Relaxed structures from a DFT study of these cases:
- an N dangling bond (backed by two Si) with added H near the interface of nitrided SiO2 on Si(110)
- an N dangling bond (backed by two Si) near the interface of nitrided SiO2 on Si(110)

They can include metastable forms and reference structures, such as a clean host or a free molecule. Learned potentials proposed many of the starting structures, and made any amorphous part.

A periodic cell (H5N8O68Si155, charge -1), relaxed in r2SCAN:
236
Lattice="10.8886 0 0 0 11.5491 0 -0.726 -0.4287 31.4864" pbc="T T T"
Si 1.266 7.719 0.55
Si 2.556 5.619 0.713
Si 2.785 9.5 0.826
Si 7.755 1.742 0.904
Si 7.91 5.487 0.912
Si 6.608 7.457 0.937
Si 1.188 11.28 0.922
Si 6.503 11.33 0.921
Si 2.266 1.839 0.96
Si 7.88 9.42 1.037
Si 1.076 3.861 1.083
Si 6.483 3.648 1.197
Si 10.755 7.584 2.618
Si 9.316 1.746 2.714
Si 3.824 5.687 2.757
Si 9.318 5.682 2.792
Si 3.731 1.755 2.868
Si 10.587 3.726 2.92
Si 5.259 7.528 2.864
Si 3.9 9.456 2.873
Si 9.327 9.466 2.881
Si 5.163 11.411 2.851
Si 10.716 11.376 2.862
Si 5.076 3.705 3.003
Si 7.957 1.779 4.675
Si 2.463 5.65 4.687
Si 7.949 5.658 4.73
Si 1.108 7.565 4.658
Si 2.486 9.467 4.747
Si 6.587 11.418 4.732
Si 2.464 1.773 4.822
Si 1.123 3.707 4.781
Si 6.59 3.714 4.786
Si 6.593 7.563 4.781
Si 7.95 9.484 4.785
Si 1.129 11.396 4.807
Si 9.296 1.79 6.634
Si 3.851 5.64 6.617
Si 10.654 7.569 6.619
Si 3.872 1.791 6.704
Si 5.232 3.721 6.697
Si 10.658 3.716 6.689
Si 9.301 5.641 6.664
Si 5.215 7.563 6.676
Si 3.858 9.487 6.664
Si 9.292 9.49 6.709
Si 5.23 11.411 6.671
Si 10.651 11.409 6.706
Si 2.509 1.794 8.626
Si 7.942 1.793 8.571
Si 1.145 3.717 8.592
Si 6.587 3.723 8.608
Si 2.499 5.646 8.551
Si 7.949 5.648 8.598
Si 1.135 7.571 8.552
Si 6.578 7.566 8.597
Si 2.499 9.496 8.585
Si 7.938 9.491 8.628
Si 1.142 11.421 8.611
Si 6.579 11.416 8.611
Si -0.213 -0.125 10.53
Si 5.223 -0.129 10.548
Si 9.314 1.796 10.495
Si -0.211 3.721 10.506
Si 5.222 3.729 10.513
Si 3.856 5.651 10.48
Si 9.317 5.651 10.523
Si -0.211 7.579 10.501
Si 5.217 7.577 10.507
Si 3.857 9.499 10.51
Si 9.311 9.501 10.544
Si 3.868 1.798 10.553
Si 7.947 1.794 12.413
Si 1.149 3.721 12.422
Si 6.597 3.723 12.413
Si 2.504 5.659 12.405
Si 7.946 5.664 12.447
Si 1.144 7.586 12.437
Si 6.589 7.589 12.416
Si 2.514 9.511 12.442
Si 1.15 -0.119 12.451
Si 6.588 -0.121 12.482
Si 2.519 1.794 12.487
Si 7.956 9.507 12.477
Si 9.281 1.78 14.346
Si -0.277 3.72 14.285
Si 5.219 3.713 14.305
Si 3.91 5.661 14.291
Si 5.249 7.609 14.336
Si 3.905 9.543 14.347
Si -0.215 -0.114 14.364
Si 3.874 1.781 14.435
Si 9.304 5.668 14.38
Si -0.214 7.595 14.374
Si 9.323 9.522 14.406
Si 5.287 -0.116 14.465
Si 1.105 3.738 16.142
Si 2.488 5.628 16.137
Si 6.581 3.704 16.19
Si 1.272 7.618 16.203
Si 6.684 7.644 16.203
Si 1.077 -0.127 16.327
Si 2.416 1.819 16.313
Si 7.946 1.802 16.292
Si 7.911 5.653 16.295
Si 2.55 9.576 16.251
Si 8.073 9.53 16.41
Si 6.61 -0.154 16.475
Si 3.923 5.657 17.944
Si 5.229 7.576 17.982
Si 5.224 3.734 18.074
Si -0.167 3.798 18.075
Si 9.425 5.727 18.078
Si 0.008 7.521 18.135
Si 3.741 1.802 18.247
Si 9.32 1.893 18.193
Si 3.804 9.399 18.236
Si -0.259 -0.047 18.313
Si 5.083 -0.08 18.355
Si 9.485 9.395 18.365
O 0.947 4.008 19.288
O 6.343 4.054 19.278
H 8.451 1.957 19.402
O 3.205 5.856 19.412
O 6 7.446 19.426
O 2.751 8.93 19.428
O 0.725 0.266 19.592
O 9.065 5.96 19.697
N 0.656 7.12 19.748
O 8.618 9.03 19.722
O 5.622 0.419 19.885
N 3.159 1.446 19.911
Si 1.853 8.1 20.523
Si 1.652 1.079 20.636
Si 10.288 6.374 20.729
Si 4.62 1.323 20.85
Si 1.054 3.95 20.916
Si 6.025 4.079 20.879
Si 3.454 5.71 21.012
Si 5.932 7.161 21.013
O 4.985 2.88 21.087
O 0.882 2.378 21.26
N 5.2 5.58 21.298
Si 8.541 8.491 21.261
O 2.528 4.442 21.422
O 1.109 9.273 21.366
O 7.43 7.345 21.517
N -0.202 4.93 21.59
O 7.379 3.621 21.655
N 2.83 7.19 21.668
O 9.841 7.612 21.686
O 5.139 8.352 21.778
O 1.968 0.149 21.902
O 8.279 9.818 22.112
O 4.665 0.725 22.336
O 8.275 0.959 22.269
Si 1.71 10.242 22.513
Si 7.855 2.481 22.744
Si 3.833 8.174 22.724
O 3.112 9.588 22.987
Si 8.058 11.081 23.079
Si 10.055 4.553 23.169
O 9.223 3.146 23.322
Si 5.553 0.845 23.699
O 6.535 2.183 23.683
O 9.038 5.704 23.669
O 0.689 10.374 23.715
O 6.557 11.113 23.689
O 0.533 4.497 24.046
O 4.295 7.609 24.161
O 9.073 10.883 24.298
O 6.786 6.842 24.53
O 4.532 0.829 24.93
Si -0.349 10.61 24.908
Si 8.178 6.13 24.988
Si 5.352 7.05 25.261
O 0.795 6.814 25.41
Si 0.951 5.182 25.45
O 0.026 0.393 25.729
O 4.777 5.636 25.728
H 7.855 4.945 25.791
O 9.055 7.198 25.817
O -0.31 9.276 25.82
O 2.414 4.632 25.88
Si -0.351 7.706 26.201
Si 4.174 0.206 26.401
O 4.697 10.225 26.432
O -0.229 4.719 26.459
O 5.555 7.882 26.63
Si 3.843 4.756 26.677
O 2.659 0.291 26.855
O 4.769 3.441 26.915
H 2.117 9.624 26.945
Si -0.392 0.765 27.254
O 8.979 0.175 27.405
Si 5.542 9.288 27.424
O 5.136 0.958 27.482
O -0.406 2.354 27.512
O 7.055 9.848 27.55
Si -0.197 3.908 27.844
O -0.132 7.488 27.78
Si 1.938 10.651 28.001
Si 5.011 2.405 28.148
O 3.526 5.394 28.137
O 0.601 0.041 28.269
Si 8.166 10.698 28.343
O 1.225 4.214 28.533
O 9.531 4.5 28.813
O 4.886 9.136 28.925
O 1.297 9.352 29.044
O 9.197 9.646 29.016
O 6.323 2.475 29.114
O 3.72 2.704 29.065
Si 0.666 7.909 29.126
Si 2.287 5.251 29.183
O 3.084 11.002 29.195
O 1.75 6.739 29.419
O 7.441 0.04 29.49
O 8.729 2.337 29.945
Si 7.321 1.555 30.038
Si 4.016 9.99 30.022
Si 9.12 3.876 30.243
H 2.594 0.928 30.369
Si 9.54 9.239 30.54
Si 3.388 3.04 30.604
N -0.322 7.85 30.576
N 2.649 4.61 30.737
O 7.981 4.778 30.965
O 4.98 10.908 30.964
N 2.49 1.679 31.052
O 3.2 9.068 31.105
O -0.489 3.77 31.198
H 5 7.061 31.223
O 8.116 8.894 31.208
O -0.702 10.547 31.274
O 4.784 3.195 31.38

A periodic cell (H5N8O68Si155, net moment 1 μB), relaxed in r2SCAN:
236
Lattice="10.8886 0 0 0 11.5491 0 -0.726 -0.4287 31.4864" pbc="T T T"
Si 1.326 7.774 0.527
Si 2.541 5.648 0.676
Si 7.75 1.775 0.859
Si 7.963 5.518 0.929
Si 6.671 7.495 0.914
Si 2.811 9.535 0.873
Si 6.54 11.341 0.915
Si 7.959 9.454 1.017
Si 1.249 11.35 0.967
Si 2.352 1.891 1.063
Si 1.083 3.864 1.077
Si 6.505 3.703 1.152
Si 10.781 7.617 2.592
Si 9.322 1.78 2.688
Si 3.83 5.715 2.726
Si 9.35 5.717 2.808
Si 5.301 7.542 2.838
Si 3.79 1.775 2.936
Si 10.606 3.754 2.919
Si 3.961 9.478 2.886
Si 9.357 9.497 2.888
Si 5.22 11.43 2.861
Si 10.73 11.417 2.865
Si 5.103 3.74 2.969
Si 1.136 7.591 4.641
Si 7.977 1.809 4.664
Si 2.488 5.674 4.675
Si 7.976 5.684 4.74
Si 2.513 9.492 4.742
Si 6.624 11.439 4.746
Si 1.147 3.729 4.78
Si 6.611 3.746 4.766
Si 6.612 7.58 4.777
Si 7.974 9.5 4.79
Si 1.152 11.421 4.809
Si 2.489 1.796 4.858
Si 9.318 1.813 6.627
Si 3.869 5.659 6.614
Si 10.679 7.588 6.612
Si 3.896 1.81 6.73
Si 5.253 3.743 6.687
Si 10.681 3.737 6.69
Si 9.325 5.661 6.671
Si 5.231 7.582 6.675
Si 3.877 9.508 6.668
Si 9.314 9.504 6.715
Si 5.251 11.429 6.678
Si 10.668 11.427 6.706
Si 1.156 -0.113 8.615
Si 2.525 1.808 8.642
Si 7.959 1.809 8.567
Si 1.162 3.732 8.597
Si 6.604 3.74 8.604
Si 2.516 5.66 8.552
Si 7.966 5.665 8.602
Si 1.154 7.585 8.552
Si 6.593 7.58 8.601
Si 2.514 9.512 8.588
Si 7.955 9.503 8.633
Si 6.599 11.43 8.617
Si -0.203 -0.116 10.534
Si 9.326 1.806 10.496
Si -0.2 3.732 10.51
Si 5.236 3.738 10.513
Si 3.87 5.661 10.484
Si 9.329 5.662 10.529
Si -0.198 7.588 10.503
Si 5.229 7.586 10.513
Si 3.87 9.509 10.516
Si 5.237 -0.12 10.553
Si 3.882 1.807 10.565
Si 9.323 9.508 10.552
Si 7.954 1.799 12.415
Si 1.159 3.726 12.428
Si 6.605 3.729 12.418
Si 2.514 5.663 12.41
Si 1.154 7.59 12.441
Si 6.596 7.594 12.429
Si 2.523 9.515 12.448
Si 1.157 -0.115 12.457
Si 6.598 -0.118 12.488
Si 2.527 1.797 12.495
Si 7.953 5.67 12.451
Si 7.965 9.51 12.485
Si 9.286 1.781 14.349
Si -0.272 3.721 14.289
Si 5.225 3.713 14.314
Si 3.915 5.661 14.301
Si -0.215 -0.116 14.368
Si 3.88 1.78 14.441
Si 9.308 5.668 14.385
Si -0.209 7.593 14.379
Si 5.255 7.608 14.355
Si 3.909 9.541 14.359
Si 9.327 9.518 14.418
Si 5.292 -0.118 14.469
Si 1.108 3.736 16.148
Si 6.584 3.698 16.204
Si 2.493 5.625 16.15
Si 1.271 7.613 16.214
Si 6.681 7.634 16.234
Si 1.074 -0.13 16.332
Si 2.414 1.815 16.312
Si 7.947 1.795 16.295
Si 7.913 5.645 16.299
Si 2.543 9.572 16.259
Si 8.074 9.518 16.424
Si 6.614 -0.163 16.477
Si 3.922 5.644 17.966
Si 5.216 7.571 18.014
Si 5.225 3.722 18.09
Si -0.166 3.78 18.08
Si 9.425 5.71 18.081
Si 0.002 7.507 18.146
Si 3.74 1.791 18.24
Si 9.318 1.879 18.198
Si 3.789 9.39 18.247
Si -0.266 -0.063 18.316
Si 5.081 -0.092 18.349
Si 9.479 9.381 18.386
O 0.946 3.975 19.299
O 6.326 4.024 19.317
H 8.449 1.949 19.408
O 3.197 5.83 19.435
O 5.935 7.471 19.489
O 2.749 8.912 19.453
O 0.715 0.237 19.603
O 9.05 5.947 19.698
N 0.65 7.093 19.762
O 8.619 9.032 19.757
O 5.622 0.412 19.88
N 3.152 1.428 19.902
Si 1.846 8.074 20.536
Si 1.652 1.053 20.63
Si 10.275 6.343 20.731
Si 4.608 1.298 20.842
Si 1.039 3.915 20.924
Si 5.995 4.05 20.913
Si 3.437 5.684 21.035
O 4.952 2.852 21.127
Si 5.907 7.144 21.067
O 0.88 2.342 21.277
N 5.181 5.555 21.336
Si 8.54 8.463 21.283
O 1.095 9.241 21.387
O 2.501 4.424 21.45
O 7.419 7.326 21.532
N -0.238 4.882 21.586
O 7.334 3.577 21.712
N 2.815 7.167 21.694
O 9.833 7.573 21.702
O 1.999 0.114 21.886
O 5.135 8.307 21.9
O 8.296 9.77 22.179
O 4.654 0.661 22.318
O 8.237 0.914 22.328
Si 1.698 10.225 22.514
Si 7.803 2.434 22.793
Si 3.793 8.13 22.787
O 3.065 9.546 23.058
Si 8.037 11.033 23.13
Si 10 4.512 23.154
O 9.177 3.104 23.364
O 8.973 5.665 23.634
Si 5.505 0.763 23.693
O 6.474 2.112 23.732
O 0.65 10.429 23.691
O 6.527 11.048 23.729
O 0.473 4.489 24.046
H 1.993 2.043 24.193
O 4.211 7.562 24.251
O 9.043 10.867 24.376
O 6.739 6.851 24.504
O 4.415 0.677 24.896
Si 8.151 6.171 24.94
Si -0.348 10.627 24.914
Si 5.323 6.976 25.279
Si 0.919 5.194 25.422
O 0.787 6.83 25.39
O 4.821 5.513 25.694
O 9.04 7.314 25.657
O 0.041 0.41 25.753
O 2.385 4.642 25.835
H 7.872 5.048 25.844
O -0.211 9.313 25.858
Si -0.374 7.727 26.145
Si 4.127 -0.076 26.302
O 4.941 10.1 26.289
O -0.248 4.762 26.463
Si 3.823 4.679 26.617
O 5.547 7.729 26.709
O 2.596 11.073 26.71
O 4.631 3.281 26.826
Si -0.447 0.806 27.243
O 8.955 0.162 27.387
Si 5.606 9.174 27.423
O 4.728 0.802 27.51
O -0.46 2.387 27.487
O 7.125 9.687 27.64
O -0.277 7.445 27.737
Si -0.2 3.937 27.835
Si 4.841 2.291 28.094
O 3.571 5.318 28.09
Si 1.881 10.738 28.143
O 0.6 0.151 28.302
O 1.475 9.193 28.396
Si 8.192 10.661 28.352
O 1.255 4.167 28.48
O 9.588 4.544 28.853
O 4.791 9.212 28.852
O 6.203 2.288 28.971
Si 0.689 7.876 28.956
O 9.332 9.721 29.005
O 3.633 2.697 29.071
Si 2.313 5.217 29.118
O 1.763 6.718 29.242
O 2.95 11.05 29.337
O 7.436 -0.012 29.48
O 8.604 2.384 29.786
Si 7.255 1.526 29.972
Si 3.987 10 30.038
Si 9.123 3.845 30.234
H 2.724 0.975 30.52
N -0.117 8.02 30.487
Si 9.663 9.338 30.536
Si 3.435 3.103 30.623
N 2.642 4.646 30.703
O 8.06 4.795 30.996
O 3.112 9.052 31.033
O 4.97 10.877 30.97
N 2.64 1.729 31.196
O -0.499 3.542 31.166
H 5.069 7.101 31.193
O 8.27 8.936 31.228
O -0.572 10.659 31.229
O 4.886 3.362 31.267

A periodic cell (H5N8O68Si155, charge +1), relaxed in HSE06:
236
Lattice="10.8886 0 0 0 11.5491 0 -0.726 -0.4287 31.4864" pbc="T T T"
Si 1.322 7.777 0.554
Si 2.536 5.652 0.699
Si 7.74 1.767 0.874
Si 7.964 5.508 0.946
Si 6.683 7.49 0.935
Si 2.802 9.535 0.901
Si 6.551 11.321 0.956
Si 1.245 11.354 0.981
Si 2.355 1.893 1.077
Si 1.082 3.863 1.088
Si 7.975 9.442 1.057
Si 6.499 3.699 1.168
Si 10.783 7.61 2.613
Si 9.321 1.777 2.7
Si 3.831 5.713 2.741
Si 9.352 5.711 2.821
Si 3.792 1.773 2.949
Si 10.606 3.749 2.93
Si 5.305 7.537 2.852
Si 3.965 9.472 2.904
Si 9.369 9.489 2.918
Si 5.218 11.428 2.885
Si 10.729 11.415 2.877
Si 5.102 3.737 2.985
Si 7.975 1.806 4.674
Si 2.49 5.668 4.688
Si 1.141 7.585 4.655
Si 1.15 3.724 4.789
Si 6.612 3.744 4.779
Si 7.977 5.68 4.752
Si 6.614 7.575 4.791
Si 2.513 9.488 4.754
Si 7.974 9.495 4.809
Si 1.155 11.419 4.817
Si 6.627 11.435 4.764
Si 2.491 1.792 4.869
Si 9.32 1.81 6.632
Si 3.872 5.654 6.622
Si 10.679 7.584 6.62
Si 3.899 1.807 6.738
Si 5.254 3.739 6.696
Si 10.681 3.733 6.696
Si 9.327 5.657 6.679
Si 5.231 7.578 6.684
Si 3.879 9.504 6.676
Si 9.317 9.5 6.727
Si 5.251 11.425 6.689
Si 10.668 11.424 6.712
Si 1.158 -0.116 8.617
Si 2.524 1.805 8.646
Si 7.959 1.805 8.569
Si 1.164 3.729 8.6
Si 6.607 3.737 8.608
Si 2.516 5.657 8.555
Si 7.966 5.662 8.607
Si 1.156 7.582 8.556
Si 6.595 7.577 8.605
Si 2.513 9.508 8.592
Si 7.954 9.5 8.641
Si 6.601 11.427 8.623
Si -0.203 -0.118 10.533
Si 9.328 1.804 10.493
Si -0.2 3.73 10.508
Si 5.235 3.736 10.513
Si 3.871 5.659 10.483
Si 9.331 5.66 10.53
Si -0.198 7.586 10.502
Si 5.228 7.584 10.512
Si 3.871 9.507 10.515
Si 5.236 -0.122 10.553
Si 3.884 1.806 10.565
Si 9.326 9.507 10.556
Si 7.953 1.799 12.407
Si 1.16 3.725 12.423
Si 6.607 3.729 12.413
Si 2.512 5.664 12.404
Si 7.953 5.669 12.447
Si 1.154 7.59 12.437
Si 6.599 7.594 12.422
Si 2.521 9.515 12.443
Si 1.159 -0.115 12.453
Si 6.6 -0.118 12.484
Si 2.526 1.797 12.491
Si 7.964 9.51 12.484
Si 9.287 1.782 14.337
Si -0.272 3.721 14.28
Si 5.223 3.716 14.304
Si 3.916 5.665 14.29
Si 5.255 7.61 14.341
Si 3.91 9.542 14.348
Si -0.216 -0.115 14.361
Si 3.883 1.782 14.431
Si 9.309 5.668 14.378
Si -0.213 7.595 14.37
Si 9.326 9.521 14.416
Si 5.291 -0.117 14.46
Si 1.113 3.741 16.135
Si 2.49 5.633 16.134
Si 6.582 3.7 16.192
Si 1.266 7.619 16.203
Si 6.682 7.639 16.216
Si 2.542 9.575 16.245
Si 1.079 -0.126 16.32
Si 2.416 1.817 16.298
Si 7.944 1.797 16.276
Si 7.91 5.649 16.288
Si 8.07 9.524 16.421
Si 6.612 -0.159 16.464
Si 3.922 5.649 17.945
Si 5.216 7.572 17.99
Si 5.214 3.717 18.071
Si -0.168 3.789 18.059
Si 9.427 5.72 18.067
Si -0.008 7.522 18.134
Si 3.737 1.785 18.228
Si 9.32 1.887 18.17
Si 3.788 9.392 18.229
Si 5.079 -0.092 18.335
Si -0.26 -0.047 18.299
Si 9.478 9.404 18.382
O 0.931 3.977 19.291
O 6.307 4.009 19.305
H 8.459 1.953 19.384
O 3.198 5.848 19.414
O 2.747 8.929 19.444
O 5.948 7.473 19.46
O 0.7 0.258 19.605
O 9.059 5.953 19.688
N 0.647 7.106 19.75
O 8.641 9.094 19.784
O 5.615 0.405 19.872
N 3.151 1.42 19.897
Si 1.85 8.079 20.512
Si 1.647 1.067 20.62
Si 10.279 6.351 20.713
Si 4.607 1.295 20.826
Si 1.046 3.928 20.907
Si 5.977 4.05 20.892
Si 3.441 5.698 21.006
Si 5.917 7.15 21.031
O 4.949 2.845 21.132
O 0.897 2.36 21.28
N 5.183 5.565 21.31
Si 8.556 8.479 21.282
O 2.503 4.446 21.432
O 1.1 9.24 21.387
O 7.419 7.361 21.518
N -0.229 4.894 21.581
O 7.314 3.59 21.705
N 2.821 7.178 21.674
O 9.836 7.573 21.697
O 1.967 0.134 21.898
O 5.144 8.311 21.866
O 8.36 9.76 22.248
O 4.666 0.655 22.312
O 8.215 0.925 22.294
Si 1.729 10.223 22.482
Si 3.808 8.133 22.749
Si 7.787 2.448 22.767
O 3.094 9.559 23.026
Si 10.001 4.501 23.129
Si 8.044 11.064 23.11
O 9.168 3.098 23.337
O 8.983 5.65 23.636
Si 5.514 0.766 23.678
O 6.477 2.11 23.729
O 0.725 10.408 23.732
O 6.553 11.06 23.748
O 0.46 4.439 24.045
O 4.223 7.586 24.222
O 9.093 11.007 24.368
O 6.727 6.802 24.502
Si -0.375 10.5 24.849
O 4.421 0.658 24.892
Si 8.121 6.091 24.933
Si 5.309 6.974 25.255
Si 0.903 5.14 25.418
O 0.754 6.775 25.404
O 4.761 5.536 25.683
O 8.994 7.202 25.722
O 0.197 0.273 25.838
O 2.362 4.59 25.845
H 7.827 4.935 25.788
O -0.304 9.225 25.802
H 1.198 0.174 25.951
Si -0.42 7.633 26.162
Si 4.124 -0.034 26.316
O 4.805 10.084 26.392
O -0.264 4.707 26.461
Si 3.8 4.686 26.622
O 2.517 -0.341 26.701
O 5.55 7.739 26.677
O 4.643 3.313 26.841
O 8.997 0.087 27.34
Si -0.455 0.782 27.375
Si 5.581 9.147 27.446
O 4.713 0.847 27.507
O -0.434 2.354 27.474
O 7.095 9.707 27.601
O -0.286 7.448 27.755
Si -0.205 3.928 27.853
Si 4.847 2.331 28.113
O 3.54 5.326 28.087
Si 1.912 10.722 28.195
Si 8.169 10.636 28.349
O 0.626 0.141 28.372
O 1.469 9.191 28.364
O 1.241 4.163 28.493
O 9.568 4.506 28.852
O 4.83 9.133 28.902
O 6.208 2.304 28.978
Si 0.682 7.873 28.974
O 9.303 9.714 29.02
O 3.634 2.72 29.083
Si 2.303 5.214 29.136
O 1.752 6.716 29.241
O 3.034 11.007 29.308
O 7.436 0.019 29.424
O 8.611 2.366 29.797
Si 7.247 1.533 29.99
Si 4.026 9.942 30.076
Si 9.119 3.831 30.256
N -0.112 8.032 30.497
H 2.781 0.964 30.561
Si 3.43 3.113 30.642
Si 9.662 9.343 30.559
N 2.634 4.652 30.715
O 8.055 4.777 31.007
O 3.087 9.047 31.04
O 5 10.824 30.995
N 2.629 1.736 31.197
O -0.495 3.538 31.169
H 5.093 7.113 31.207
O -0.552 10.667 31.217
O 4.88 3.36 31.282
O 8.277 8.952 31.256

A periodic cell (H5N8O68Si155, net moment 1 μB), relaxed in HSE06:
236
Lattice="10.8886 0 0 0 11.5491 0 -0.726 -0.4287 31.4864" pbc="T T T"
Si 1.331 7.779 0.554
Si 2.538 5.653 0.701
Si 7.739 1.771 0.881
Si 6.681 7.496 0.946
Si 2.815 9.537 0.902
Si 6.541 11.331 0.945
Si 7.966 5.517 0.952
Si 1.257 11.354 1.004
Si 2.357 1.897 1.082
Si 1.083 3.867 1.101
Si 7.969 9.452 1.057
Si 6.505 3.704 1.18
Si 10.786 7.619 2.616
Si 9.319 1.781 2.706
Si 3.832 5.717 2.747
Si 9.355 5.719 2.829
Si 10.605 3.753 2.942
Si 5.305 7.541 2.863
Si 3.967 9.477 2.913
Si 9.367 9.498 2.921
Si 5.22 11.431 2.886
Si 10.732 11.422 2.894
Si 3.796 1.779 2.953
Si 5.106 3.745 2.997
Si 7.979 1.811 4.68
Si 2.49 5.675 4.693
Si 1.139 7.592 4.66
Si 1.15 3.73 4.797
Si 6.616 3.748 4.788
Si 7.981 5.686 4.758
Si 6.616 7.58 4.799
Si 2.514 9.493 4.761
Si 7.976 9.501 4.813
Si 1.157 11.425 4.83
Si 6.628 11.441 4.766
Si 2.494 1.798 4.873
Si 9.321 1.814 6.639
Si 3.872 5.66 6.626
Si 10.681 7.59 6.626
Si 3.901 1.813 6.742
Si 5.256 3.745 6.703
Si 10.683 3.738 6.704
Si 9.329 5.662 6.686
Si 5.233 7.583 6.691
Si 3.88 9.509 6.681
Si 9.318 9.506 6.732
Si 5.253 11.43 6.692
Si 10.67 11.429 6.722
Si 1.16 -0.111 8.626
Si 6.602 -0.118 8.627
Si 7.961 1.81 8.575
Si 1.165 3.733 8.607
Si 6.608 3.741 8.615
Si 2.518 5.662 8.56
Si 7.968 5.666 8.612
Si 1.157 7.586 8.561
Si 6.596 7.581 8.611
Si 2.516 9.513 8.597
Si 7.956 9.505 8.644
Si 2.527 1.81 8.65
Si -0.201 -0.115 10.539
Si 9.329 1.808 10.499
Si -0.198 3.733 10.515
Si 5.237 3.74 10.519
Si 3.872 5.662 10.488
Si 9.333 5.664 10.535
Si -0.196 7.59 10.508
Si 5.23 7.587 10.519
Si 3.873 9.51 10.521
Si 5.238 -0.119 10.558
Si 3.885 1.809 10.57
Si 9.327 9.51 10.558
Si 7.955 1.801 12.411
Si 1.161 3.727 12.43
Si 6.608 3.73 12.419
Si 2.514 5.665 12.41
Si 1.156 7.592 12.443
Si 6.599 7.595 12.43
Si 2.524 9.517 12.448
Si 1.161 -0.113 12.458
Si 6.601 -0.116 12.488
Si 2.529 1.8 12.496
Si 7.955 5.671 12.452
Si 7.965 9.511 12.485
Si 9.287 1.782 14.341
Si -0.271 3.721 14.287
Si 5.226 3.716 14.31
Si 3.919 5.663 14.295
Si 5.256 7.61 14.35
Si -0.215 -0.114 14.363
Si 3.885 1.782 14.436
Si 9.31 5.668 14.382
Si -0.21 7.594 14.376
Si 3.911 9.543 14.353
Si 9.328 9.521 14.413
Si 5.293 -0.117 14.465
Si 1.114 3.737 16.141
Si 2.493 5.627 16.138
Si 6.585 3.7 16.198
Si 1.273 7.614 16.205
Si 6.683 7.637 16.225
Si 2.541 9.575 16.246
Si 1.077 -0.127 16.322
Si 2.418 1.815 16.302
Si 7.944 1.795 16.28
Si 7.913 5.648 16.292
Si 8.073 9.522 16.414
Si 6.612 -0.162 16.47
Si 3.922 5.642 17.952
Si 5.21 7.571 17.997
Si 5.22 3.716 18.079
Si -0.169 3.783 18.066
Si 9.434 5.716 18.066
Si 0.007 7.513 18.139
Si 3.738 1.786 18.234
Si 9.318 1.882 18.173
Si 3.785 9.39 18.23
Si -0.265 -0.055 18.3
Si 5.075 -0.094 18.341
Si 9.483 9.388 18.368
O 0.92 3.979 19.3
O 6.316 4.015 19.305
H 8.454 1.948 19.384
O 3.198 5.83 19.418
O 2.747 8.914 19.435
O 5.917 7.477 19.473
O 0.701 0.258 19.593
O 9.066 5.942 19.682
O 8.622 9.043 19.735
N 0.652 7.101 19.752
O 5.609 0.403 19.872
N 3.148 1.419 19.89
Si 1.852 8.078 20.523
Si 1.646 1.058 20.622
Si 10.278 6.35 20.719
Si 4.6 1.293 20.833
Si 1.033 3.925 20.921
Si 5.984 4.043 20.898
Si 3.437 5.689 21.016
Si 5.904 7.142 21.046
O 4.939 2.849 21.105
O 0.89 2.351 21.272
N 5.179 5.553 21.314
Si 8.535 8.473 21.257
O 2.494 4.439 21.436
O 1.104 9.24 21.381
O 7.417 7.334 21.499
N -0.236 4.897 21.591
O 7.315 3.568 21.701
N 2.826 7.172 21.676
O 9.826 7.584 21.679
O 1.986 0.114 21.874
O 5.143 8.299 21.89
O 8.29 9.781 22.148
O 4.658 0.671 22.315
O 8.241 0.923 22.319
Si 1.705 10.224 22.505
Si 7.799 2.438 22.785
Si 3.801 8.132 22.773
O 3.077 9.549 23.033
Si 8.044 11.037 23.108
Si 9.993 4.527 23.155
O 9.166 3.121 23.349
O 8.965 5.674 23.641
Si 5.513 0.763 23.688
O 6.479 2.11 23.73
O 0.675 10.418 23.698
O 6.538 11.053 23.712
O 0.455 4.498 24.061
H 2.044 2.093 24.205
O 4.218 7.58 24.241
O 9.059 10.861 24.341
O 6.732 6.845 24.529
O 4.433 0.666 24.898
Si -0.344 10.612 24.904
Si 8.142 6.157 24.954
Si 5.311 6.992 25.286
Si 0.904 5.179 25.445
O 0.773 6.812 25.429
O 4.783 5.543 25.706
O 9.029 7.285 25.691
O 0.037 0.386 25.757
H 7.864 5.019 25.837
O -0.229 9.292 25.838
O 2.37 4.63 25.854
Si -0.389 7.716 26.165
Si 4.144 -0.064 26.315
O 4.996 10.138 26.335
O -0.253 4.729 26.485
Si 3.805 4.699 26.636
O 5.532 7.748 26.713
O 2.623 11.045 26.721
O 4.643 3.325 26.858
Si -0.438 0.779 27.25
O 8.968 0.133 27.404
O 4.7 0.849 27.512
O -0.458 2.358 27.508
Si 5.619 9.175 27.456
O 7.143 9.656 27.696
O -0.293 7.469 27.762
Si -0.203 3.908 27.858
Si 4.84 2.322 28.115
O 3.539 5.337 28.104
Si 1.903 10.72 28.152
O 0.622 0.131 28.295
O 1.488 9.18 28.415
Si 8.2 10.654 28.384
O 1.246 4.149 28.508
O 9.584 4.52 28.871
O 4.795 9.201 28.878
O 6.197 2.292 28.993
Si 0.679 7.88 28.98
O 3.638 2.728 29.096
Si 2.293 5.21 29.141
O 9.339 9.732 29.056
O 1.725 6.701 29.269
O 2.962 11.038 29.352
O 7.436 0.001 29.487
O 8.592 2.388 29.831
Si 7.246 1.528 29.994
Si 3.991 9.989 30.063
Si 9.119 3.847 30.261
H 2.715 0.985 30.53
N -0.111 8.029 30.52
Si 3.43 3.114 30.649
Si 9.671 9.344 30.581
N 2.634 4.653 30.727
O 8.062 4.805 31.019
O 4.978 10.852 30.999
O 3.108 9.055 31.06
N 2.632 1.736 31.207
O -0.508 3.55 31.198
H 5.085 7.112 31.223
O 4.872 3.366 31.308
O 8.283 8.939 31.274
O -0.562 10.66 31.273
